Relaxed surfaces of N7Ta12Nb3Hg3 (P-31m)

Miller indices refer to the conventional cell with roughly a = 5.3 Å, c = 29.5 Å. A slab's termination, or an adsorbate's site, needn't be the most stable one. Unless it was free, the lattice is the bulk crystal's, which may come from another functional.

A (0001) slab (6 Hg, 14 N, 6 Nb and 24 Ta atoms), relaxed in r2SCAN:
50
Lattice="5.3116 0 0 -2.6558 4.6 0 0 0 41.8259" pbc="T T F"
Hg 1.78 0 7.424
Hg -0.89 1.542 7.424
Hg 1.766 3.058 7.424
Nb 3.572 0 9.874
Nb 0.87 1.507 9.874
Nb -1.786 3.093 9.874
N 2.656 1.533 11.104
N 0 3.067 11.104
Ta 1.768 0 12.317
Ta -0.884 1.531 12.317
Ta 1.772 3.069 12.317
N 0 0 13.534
Ta 3.541 0 14.749
Ta 0.886 1.534 14.749
Ta -1.77 3.066 14.749
N 2.656 1.533 15.999
N 0 3.067 15.999
Ta 1.768 0 17.241
Ta -0.884 1.531 17.241
Ta 1.772 3.069 17.241
N 0 0 18.455
Ta 3.541 0 19.667
Ta 0.885 1.533 19.667
Ta -1.771 3.067 19.667
N 2.656 1.533 20.913
N 0 3.067 20.913
Ta 1.77 0 22.159
Ta -0.885 1.533 22.159
Ta 1.771 3.067 22.159
N 0 0 23.371
Ta 3.544 0 24.585
Ta 0.884 1.531 24.585
Ta -1.772 3.069 24.585
N 2.656 1.533 25.827
N 0 3.067 25.827
Ta 1.771 0 27.077
Ta -0.886 1.534 27.077
Ta 1.77 3.066 27.077
N 0 0 28.292
Ta 3.544 0 29.508
Ta 0.884 1.531 29.508
Ta -1.772 3.069 29.508
N 2.656 1.533 30.722
N 0 3.067 30.722
Nb 1.74 0 31.952
Nb -0.87 1.507 31.952
Nb 1.786 3.093 31.952
Hg 3.531 0 34.402
Hg 0.89 1.542 34.402
Hg -1.766 3.058 34.402
